Relaxed structures: Fm-3m ScSb(100) on Fm-3m Rh(100)

2 cells of ScSb(100) on 5 of Rh(100), with [010] along [01-3]; the film is strained by +2.2% and +2.2% in the plane and −0.6% along its normal. The learned potential PET-MAD placed the film on the substrate, for up to three pairs of terminations. DFT then relaxed up to 6 Å on each side of the interface, with the rest of the substrate held and the rest of the film rigid, and the same atoms of each slab alone.

The interface (35 Rh, 8 Sb and 8 Sc atoms), relaxed in r2SCAN+rVV10:
51
Lattice="2.6831 5.3662 0 -5.3662 2.6831 0 0 0 35.84" pbc="T T F"
Rh -5.361 2.68 6.844
Rh -2.678 2.68 6.844
Rh 0.005 2.68 6.844
Rh -2.678 5.363 6.844
Rh 0.005 5.363 6.844
Rh -1.34 1.339 8.652
Rh -4.023 4.022 8.652
Rh -1.34 4.022 8.652
Rh 1.343 4.022 8.652
Rh -1.34 6.706 8.652
Rh -5.366 2.683 10.545
Rh -2.683 2.683 10.545
Rh 0.001 2.683 10.545
Rh -2.683 5.366 10.545
Rh 0.001 5.366 10.545
Rh -1.342 1.342 12.44
Rh -4.025 4.025 12.44
Rh -1.342 4.025 12.44
Rh 1.342 4.025 12.44
Rh -1.342 6.708 12.44
Rh 0.002 0.005 14.344
Rh -2.684 2.679 14.344
Rh 0.005 2.678 14.335
Rh -2.683 5.366 14.309
Rh -0.004 5.371 14.335
Rh -1.341 1.342 16.213
Rh -1.354 4.015 16.201
Rh 1.355 4.035 16.201
Rh -3.972 4.055 16.217
Rh -1.393 6.678 16.217
Rh -0.034 2.746 18.044
Rh 0.035 5.304 18.044
Rh -5.354 2.706 18.1
Rh -2.693 2.662 18.099
Rh -2.683 5.367 18.381
Sb -4.498 4.287 20.136
Sb -0.867 6.45 20.135
Sc -1.57 3.538 20.186
Sc 1.57 4.515 20.187
Sc 0.675 1.997 23.076
Sb -1.987 3.37 23.099
Sb 1.992 4.688 23.099
Sc -0.669 6.061 23.075
Sb 0.673 2.017 25.954
Sc -2.008 3.359 26.037
Sc 2.017 4.7 26.037
Sb -0.669 6.041 25.954
Sc 0.674 2.021 28.765
Sc -0.667 6.046 28.765
Sb -2.006 3.36 29.035
Sb 2.018 4.702 29.035

The strained slab of Fm-3m ScSb(100) alone (8 Sb and 8 Sc atoms), relaxed in r2SCAN+rVV10:
16
Lattice="2.6831 5.3662 0 -5.3662 2.6831 0 0 0 22.4" pbc="T T F"
Sb 0.684 2.026 6.719
Sb -0.658 6.051 6.719
Sc -2 3.369 6.971
Sc 2.025 4.71 6.971
Sc 0.682 2.025 9.69
Sc -0.66 6.049 9.69
Sb -2.001 3.366 9.797
Sb 2.023 4.708 9.797
Sb 0.679 2.021 12.623
Sb -0.663 6.046 12.623
Sc -2.002 3.364 12.705
Sc 2.023 4.705 12.705
Sc 0.681 2.026 15.433
Sc -0.661 6.051 15.433
Sb -2 3.365 15.704
Sb 2.024 4.707 15.704
